Relaxed surfaces of Sc2Ni2Al (P4/mbm)

Miller indices refer to the conventional cell with roughly a = 6.8 Å, c = 3.4 Å. A slab's termination, or an adsorbate's site, needn't be the most stable one. Unless it was free, the lattice is the bulk crystal's, which may come from another functional.

A (201) slab (10 Al, 20 Ni and 20 Sc atoms), relaxed in r2SCAN:
50
Lattice="6.8772 0 0 0 9.6349 0 0 0 25.7563" pbc="T T F"
Ni 5.775 1.675 7.729
Sc 4.537 3.898 7.735
Ni 4.541 6.492 7.729
Sc 5.779 8.715 7.735
Al 3.438 1.092 8.209
Al 0.001 5.909 8.209
Sc 1.21 3.156 8.462
Sc 2.229 7.973 8.462
Ni 0.939 0.568 8.556
Ni 2.5 5.385 8.556
Ni 5.98 4.046 9.741
Ni 4.335 8.864 9.741
Sc 5.74 1.396 10.151
Sc 4.575 6.213 10.151
Al 3.44 3.416 10.467
Al 6.876 8.233 10.467
Sc 2.198 0.624 10.86
Sc 1.24 5.442 10.86
Ni 0.905 2.82 11.048
Ni 2.533 7.638 11.048
Ni 4.293 1.619 12.265
Ni 6.022 6.436 12.265
Sc 5.682 3.766 12.495
Sc 4.634 8.584 12.495
Al 0 0.999 12.878
Al 3.439 5.816 12.878
Sc 2.243 3.049 13.262
Sc 1.196 7.866 13.262
Ni 2.584 0.379 13.491
Ni 0.855 5.196 13.491
Ni 4.344 3.995 14.709
Ni 5.972 8.812 14.709
Sc 4.679 1.373 14.897
Sc 5.637 6.191 14.897
Al 0.001 3.399 15.29
Al 3.437 8.217 15.29
Sc 1.137 0.602 15.605
Sc 2.302 5.42 15.605
Ni 2.542 2.769 16.015
Ni 0.897 7.586 16.015
Ni 5.938 1.43 17.2
Ni 4.377 6.247 17.2
Sc 4.648 3.66 17.294
Sc 5.667 8.477 17.294
Al 3.439 0.906 17.547
Al 6.876 5.723 17.547
Ni 1.102 0.323 18.027
Sc 1.098 2.918 18.021
Ni 2.336 5.14 18.027
Sc 2.34 7.735 18.021

A (310) slab (20 Al, 40 Ni and 40 Sc atoms), relaxed in r2SCAN:
100
Lattice="6.748 0 0 0 21.7475 0 0 0 24.6693" pbc="T T F"
Sc 0.009 0.532 7.42
Sc 3.383 12.556 7.553
Sc 0.009 8.916 7.727
Sc 0.009 12.761 7.676
Sc 3.383 8.996 7.866
Ni 2.118 2.059 7.959
Ni 4.649 2.059 7.959
Ni 1.797 6.929 8.12
Ni 4.97 6.929 8.12
Sc 3.383 18.127 8.053
Ni 1.189 20.04 8.096
Ni 5.577 20.04 8.096
Sc 3.383 21.398 8.131
Al 1.953 4.446 8.161
Al 4.814 4.446 8.161
Al 2.003 15.265 8.177
Al 4.764 15.265 8.177
Sc 0.009 17.725 8.441
Ni 1.633 10.788 8.455
Ni 5.134 10.788 8.455
Ni 1.799 13.123 9.434
Ni 4.968 13.123 9.434
Ni 1.436 0.316 9.686
Ni 5.33 0.316 9.686
Sc 0.009 2.589 9.738
Sc 0.009 6.228 9.812
Sc 3.383 6.357 9.942
Ni 1.954 16.994 9.902
Ni 4.813 16.994 9.902
Sc 3.383 2.388 10.031
Al 1.568 8.728 10.191
Al 5.199 8.728 10.191
Al 1.887 19.566 10.248
Al 4.88 19.566 10.248
Sc 0.009 14.856 10.391
Sc 3.383 11.192 10.525
Sc 0.009 11.28 10.469
Ni 1.716 4.311 10.699
Ni 5.051 4.311 10.699
Sc 3.383 14.74 10.753
Sc 0.009 17.785 11.83
Sc 0.009 21.425 11.805
Ni 1.665 6.532 11.887
Ni 5.102 6.532 11.887
Sc 3.383 21.553 11.863
Sc 3.383 17.711 12.057
Al 1.503 2.173 12.305
Al 5.264 2.173 12.305
Ni 1.582 10.338 12.332
Ni 5.185 10.338 12.332
Al 1.534 13.047 12.305
Al 5.233 13.047 12.305
Ni 1.582 15.756 12.278
Ni 5.185 15.756 12.278
Sc 3.383 8.383 12.554
Sc 3.383 4.541 12.748
Ni 1.665 19.562 12.724
Ni 5.102 19.562 12.724
Sc 0.009 4.669 12.806
Sc 0.009 8.308 12.781
Ni 1.716 0.035 13.911
Ni 5.051 0.035 13.911
Sc 3.383 11.354 13.857
Sc 0.009 14.813 14.141
Sc 3.383 14.902 14.085
Sc 0.009 11.238 14.219
Al 1.887 6.528 14.363
Al 4.88 6.528 14.363
Al 1.568 17.366 14.42
Al 5.199 17.366 14.42
Sc 3.383 1.958 14.58
Ni 1.954 9.1 14.708
Ni 4.813 9.1 14.708
Sc 3.383 19.737 14.669
Sc 0.009 19.865 14.799
Sc 0.009 1.757 14.873
Ni 1.436 4.031 14.925
Ni 5.33 4.031 14.925
Ni 1.799 12.97 15.176
Ni 4.968 12.97 15.176
Sc 0.009 8.369 16.169
Ni 1.633 15.306 16.156
Ni 5.134 15.306 16.156
Al 2.003 10.829 16.434
Al 4.764 10.829 16.434
Al 1.953 21.648 16.45
Al 4.814 21.648 16.45
Sc 3.383 4.696 16.48
Ni 1.189 6.054 16.515
Ni 5.577 6.054 16.515
Ni 1.797 19.165 16.491
Ni 4.97 19.165 16.491
Sc 3.383 7.966 16.558
Ni 2.118 2.287 16.652
Ni 4.649 2.287 16.652
Sc 3.383 17.098 16.745
Sc 0.009 13.333 16.935
Sc 0.009 17.178 16.884
Sc 3.383 13.538 17.057
Sc 0.009 3.814 17.191

A (211) slab (20 Al, 40 Ni and 40 Sc atoms), relaxed in r2SCAN:
100
Lattice="9.6349 0 0 4.7261 14.5733 0 0 0 26.2648" pbc="T T F"
Al 1.05 0.396 7.833
Sc 10.411 6.68 8.324
Sc 12.734 13.95 8.342
Sc 1.399 3.278 8.502
Ni 7.723 6.975 8.48
Sc 7.883 12.892 8.494
Ni 10.073 14.271 8.465
Ni 4.029 3.304 8.592
Sc 5.495 5.63 8.598
Sc 3.772 10.532 8.619
Ni 6.341 10.569 8.568
Ni 8.962 1.899 8.729
Al 8.314 4.485 8.675
Al 10.679 11.789 8.676
Ni 5.301 12.751 8.814
Ni 11.145 9.355 8.869
Sc 6.286 2.194 9.031
Ni 2.836 5.303 9.047
Sc 8.607 9.463 9.038
Al 3.397 1.117 9.531
Al 5.872 8.438 9.708
Sc 3.062 7.467 10.446
Ni 7.702 0.623 10.54
Ni 6.516 4.198 10.502
Ni 10.096 7.868 10.53
Ni 8.882 11.496 10.478
Sc 0.64 0.141 10.599
Sc 10.3 13.818 10.836
Ni 1.73 2.584 10.903
Al 10.693 5.227 10.862
Sc 7.927 6.52 10.854
Sc 6.233 11.311 10.94
Al 13.063 12.493 10.878
Sc 3.892 3.956 10.999
Ni 4.113 9.86 10.988
Ni 7.638 13.593 10.998
Ni 5.247 6.302 11.055
Sc 8.706 2.979 11.221
Sc 11.06 10.28 11.241
Al 6 2.018 12.099
Al 8.311 9.319 12.071
Sc 3.103 0.981 12.731
Ni 0.467 1.425 12.826
Ni 8.897 4.973 12.819
Sc 5.462 8.273 12.772
Ni 12.439 8.68 12.769
Ni 11.247 12.255 12.846
Al 3.453 6.031 13.132
Sc 10.304 7.246 13.087
Al 5.816 13.318 13.132
Sc 12.693 14.5 13.112
Sc 6.237 4.816 13.177
Sc 8.575 12.135 13.153
Ni 7.644 7.089 13.445
Ni 6.44 10.637 13.439
Ni 10.02 14.381 13.418
Ni 4.102 3.382 13.496
Sc 1.444 3.789 13.492
Sc 3.804 11.081 13.534
Al 8.231 2.744 14.194
Al 10.541 10.045 14.165
Sc 5.481 1.783 15.024
Sc 7.835 9.084 15.044
Ni 11.294 5.76 15.21
Sc 0.674 0.751 15.325
Ni 2.794 2.203 15.277
Sc 3.014 8.106 15.266
Ni 13.629 13.042 15.267
Sc 8.614 5.543 15.411
Al 5.848 6.836 15.403
Ni 5.176 9.478 15.362
Sc 10.967 12.818 15.428
Al 8.204 14.142 15.386
Ni 6.445 4.194 15.735
Ni 8.839 11.439 15.724
Sc 6.267 11.921 15.666
Ni 7.659 0.566 15.787
Sc 3.844 4.596 15.819
Ni 10.026 7.864 15.763
Al 10.669 3.624 16.557
Al 13.144 10.946 16.734
Sc 7.934 2.599 17.227
Ni 4.07 6.759 17.217
Sc 10.255 9.868 17.234
Ni 5.397 2.707 17.396
Ni 7.579 10.163 17.536
Ni 6.331 13.885 17.45
Al 5.862 0.274 17.589
Sc 3.135 1.53 17.646
Al 8.227 7.578 17.589
Ni 0.566 1.493 17.697
Sc 11.047 6.432 17.667
Ni 2.877 8.758 17.673
Ni 8.818 5.087 17.785
Sc 5.508 8.785 17.763
Ni 11.195 12.365 17.8
Sc 13.385 13.744 17.771
Sc 6.131 5.383 17.94
Sc 8.534 12.686 17.922
Al 5.857 11.667 18.432

A (301) slab (12 Al, 24 Ni and 24 Sc atoms), relaxed in r2SCAN:
60
Lattice="6.8772 0 0 0 12.2373 0 0 0 25.7804" pbc="T T F"
Sc 4.531 4.922 7.781
Al 0.13 6.894 7.849
Sc 2.096 8.992 7.794
Ni 6.236 9.123 7.782
Ni 5.79 2.707 8.172
Ni 2.551 6.503 8.474
Sc 5.835 0.081 8.605
Sc 1.264 4.279 8.624
Al 3.482 2.228 8.735
Ni 4.47 10.205 8.905
Ni 0.982 1.777 9.154
Ni 6.055 5.461 9.625
Sc 4.705 7.701 9.604
Sc 2.315 11.836 9.57
Al 0.097 9.777 9.851
Ni 2.585 9.313 10.223
Al 3.499 5.045 10.528
Ni 4.436 0.755 10.585
Sc 5.803 2.94 10.59
Sc 1.29 7.108 10.602
Ni 0.953 4.556 11.212
Al 0.049 0.232 11.395
Sc 2.235 2.351 11.404
Sc 4.632 10.497 11.556
Ni 6.033 8.364 11.747
Ni 2.622 12.093 12.14
Sc 5.747 5.757 12.423
Al 3.525 7.812 12.42
Sc 1.317 9.885 12.49
Ni 4.326 3.607 12.583
Ni 0.887 7.341 13.197
Sc 4.756 1.062 13.291
Al 0.087 3.136 13.361
Sc 2.308 5.191 13.357
Ni 6.061 11.092 13.64
Ni 2.595 2.584 14.033
Sc 1.193 0.45 14.224
Sc 5.674 8.596 14.376
Al 3.487 10.715 14.386
Ni 4.392 6.392 14.568
Sc 4.728 3.84 15.178
Sc 2.365 8.007 15.19
Ni 0.997 10.193 15.195
Al 0.06 5.902 15.252
Ni 6.024 1.635 15.558
Al 3.536 1.17 15.929
Sc 1.267 3.246 16.176
Ni 2.616 5.487 16.155
Sc 5.753 11.349 16.21
Ni 4.42 9.171 16.626
Ni 1.032 0.742 16.875
Al 0.044 8.72 17.046
Sc 4.703 6.668 17.157
Sc 2.396 10.866 17.176
Ni 5.99 4.445 17.307
Ni 2.351 8.241 17.608
Al 3.569 4.054 17.931
Ni 2.797 1.825 17.998
Sc 5.534 1.956 17.986
Sc 1.092 6.025 17.999

A (211) slab (10 Al, 20 Ni and 20 Sc atoms), relaxed in r2SCAN with the first 17 atoms held:
50
Lattice="7.6602 0 0 -2.9722 9.165 0 0 0 25.5253" pbc="T T F"
Al 3.945 5.006 11.256
Sc 5.767 2.675 11.996
Ni 6.215 0.022 12.122
Ni 0.156 6.916 12.104
Sc -2.45 7.56 12.338
Al 0.858 1.424 12.393
Sc 1.193 4.454 12.448
Ni 3.161 2.826 12.664
Ni -1.412 5.097 12.682
Sc 3.61 0.173 12.79
Al 2.459 7.008 13.529
Sc 4.28 4.678 14.269
Ni 4.729 2.024 14.395
Ni -1.33 8.919 14.377
Sc 6.697 0.397 14.611
Al -0.628 3.427 14.666
Sc -0.293 6.456 14.72
Sc -1.894 7.858 7.565
Ni -1.323 5.213 7.716
Ni 3.317 2.748 7.779
Sc 0.606 3.443 7.836
Sc 4.253 0.309 7.854
Al 0.826 6.493 7.914
Ni 2.982 7.664 8.145
Ni 1.804 1.016 8.283
Sc 3.68 5.238 8.26
Al 5.483 2.979 8.963
Sc 7.279 0.604 9.727
Ni 1.668 4.902 9.728
Ni 4.742 7.156 9.762
Sc -0.97 5.516 10.096
Al -0.603 8.541 10.13
Sc 2.686 2.465 10.202
Ni 4.66 0.822 10.257
Ni 0.072 3.06 10.296
Sc 2.158 7.335 10.555
Sc 2.082 2.245 14.932
Ni 1.714 4.854 15.016
Ni 4.746 7.102 15.049
Al 0.902 9.072 15.913
Sc 2.759 6.691 16.512
Ni 0.206 1.711 16.714
Ni 3.332 4.058 16.786
Sc 5.286 2.458 16.866
Al 5.553 5.445 16.855
Ni 6.129 0.019 17.006
Sc -1.832 8.468 16.962
Ni 0.105 6.787 17.084
Sc 0.62 4.168 17.205
Al 2.463 1.948 17.682

A (111) slab (16 Al, 32 Ni and 32 Sc atoms), relaxed in r2SCAN:
80
Lattice="7.6602 0 0 -2.9722 15.0294 0 0 0 25.9884" pbc="T T F"
Ni -1.049 8.838 7.746
Ni 0.45 10.608 7.776
Sc 6.585 3.953 8.005
Sc -2.227 11.34 7.989
Ni 4.739 5.518 8.31
Ni 3.401 12.992 8.357
Sc 4.39 8.158 8.833
Sc 5.771 0.521 8.941
Al 3.96 3.025 8.944
Sc 2.161 5.502 8.888
Al -0.627 6.769 8.868
Al 2.556 10.597 8.897
Sc 0.678 12.906 8.891
Al -2.092 14.246 8.961
Ni 1.6 8.167 9.148
Ni 3.098 0.544 9.357
Sc 1.181 2.154 9.839
Sc -0.284 9.682 9.945
Ni 6.244 2.673 10.099
Ni 0.151 4.625 10.053
Ni 4.741 10.248 10.196
Ni -1.307 12.138 10.257
Sc 5.185 5.179 10.676
Ni 3.205 6.862 10.74
Sc 3.733 12.673 10.736
Ni 1.728 14.267 10.861
Sc 0.678 6.738 11.538
Al 7.041 0.511 11.621
Sc 4.276 1.763 11.59
Al 2.442 4.253 11.569
Sc 2.774 9.32 11.582
Sc -0.806 14.254 11.633
Al 5.523 8.051 11.665
Al 0.977 11.809 11.706
Ni 1.669 1.767 12.283
Ni 0.176 9.304 12.394
Sc -0.319 3.393 12.525
Sc -1.786 10.926 12.65
Ni 4.734 3.896 12.963
Ni 6.363 5.875 12.962
Ni 3.243 11.408 13.027
Ni 4.872 13.387 13.026
Sc 3.731 6.357 13.338
Sc 2.264 13.89 13.464
Ni 1.77 7.978 13.594
Ni 3.249 0.486 13.706
Al 0.969 5.474 14.283
Al 4.083 9.231 14.324
Sc 0.641 0.49 14.399
Al 5.537 1.743 14.367
Sc 2.751 3.028 14.355
Sc -0.828 7.963 14.407
Al -0.497 13.03 14.419
Sc 1.268 10.544 14.45
Ni 0.218 3.016 15.127
Ni -1.26 10.421 15.249
Sc 5.873 4.61 15.253
Sc 4.421 12.103 15.313
Ni 3.252 5.145 15.732
Ni 4.865 7.034 15.792
Ni 1.794 12.657 15.935
Ni 3.361 14.61 15.889
Sc 2.23 7.601 16.043
Sc 3.737 0.099 16.15
Ni 1.82 1.709 16.631
Ni 0.345 9.116 16.841
Sc 6.807 1.732 17.047
Al 4.038 3.037 17.028
Al -2.015 14.257 17.045
Sc 1.268 4.377 17.097
Al -0.61 6.686 17.092
Al 2.572 10.514 17.121
Sc -0.216 11.781 17.101
Sc 5.216 9.124 17.156
Ni 6.205 4.29 17.632
Ni 4.867 11.764 17.678
Sc 4.173 5.943 17.999
Sc 3.021 13.329 17.984
Ni 1.496 6.674 18.212
Ni 2.995 8.444 18.243

A (110) slab (6 Al, 12 Ni and 12 Sc atoms), relaxed in r2SCAN with the first 12 atoms held:
30
Lattice="3.374 0 0 0 9.7258 0 0 0 29.0247" pbc="T T F"
Ni 1.687 7.294 11.849
Sc 0 2.431 12.313
Al 1.687 0 13.045
Al 1.687 4.863 13.045
Sc 0 7.294 13.778
Ni 1.687 2.431 14.242
Sc 0 0.733 15.477
Sc 0 4.13 15.477
Ni 1.687 6.059 15.477
Ni 1.687 8.529 15.477
Ni 1.687 2.431 16.712
Sc 0 7.294 17.176
Sc 0 7.294 7.533
Al 1.687 4.929 8.338
Al 1.687 9.659 8.338
Sc 0 2.431 8.893
Ni 1.687 7.294 9.259
Ni 1.687 1.215 10.52
Ni 1.687 3.648 10.52
Sc 0 5.612 10.689
Sc 0 8.976 10.689
Al 1.687 4.885 17.917
Al 1.687 9.704 17.917
Sc 0 2.431 18.614
Ni 1.687 7.294 19.134
Ni 1.687 1.247 20.176
Ni 1.687 3.616 20.176
Sc 0 5.599 20.312
Sc 0 8.989 20.312
Ni 1.687 7.294 21.498

A (001) slab (8 Al, 16 Ni and 16 Sc atoms), relaxed in r2SCAN with the first 20 atoms held:
40
Lattice="6.8772 0 0 0 6.8772 0 0 0 26.709" pbc="T T F"
Sc 2.237 1.201 10.824
Sc 5.676 2.237 10.824
Sc 1.201 4.64 10.824
Sc 4.64 5.676 10.824
Al 0 0 12.511
Ni 4.312 0.873 12.511
Ni 0.873 2.565 12.511
Al 3.439 3.439 12.511
Ni 6.004 4.312 12.511
Ni 2.565 6.004 12.511
Sc 2.237 1.201 14.198
Sc 5.676 2.237 14.198
Sc 1.201 4.64 14.198
Sc 4.64 5.676 14.198
Al 0 0 15.885
Ni 4.312 0.873 15.885
Ni 0.873 2.565 15.885
Al 3.439 3.439 15.885
Ni 6.004 4.312 15.885
Ni 2.565 6.004 15.885
Sc 2.234 1.204 7.575
Sc 5.673 2.234 7.575
Sc 1.204 4.643 7.575
Sc 4.643 5.673 7.575
Ni 4.311 0.873 9.043
Ni 0.873 2.566 9.043
Ni 6.004 4.311 9.043
Ni 2.566 6.004 9.043
Al 0 0 9.163
Al 3.439 3.439 9.163
Sc 2.264 1.175 17.604
Sc 5.702 2.264 17.604
Sc 1.175 4.613 17.604
Sc 4.613 5.702 17.604
Al 0 0 19.159
Ni 4.346 0.907 19.249
Ni 0.907 2.531 19.249
Al 3.439 3.439 19.159
Ni 5.97 4.346 19.249
Ni 2.531 5.97 19.249
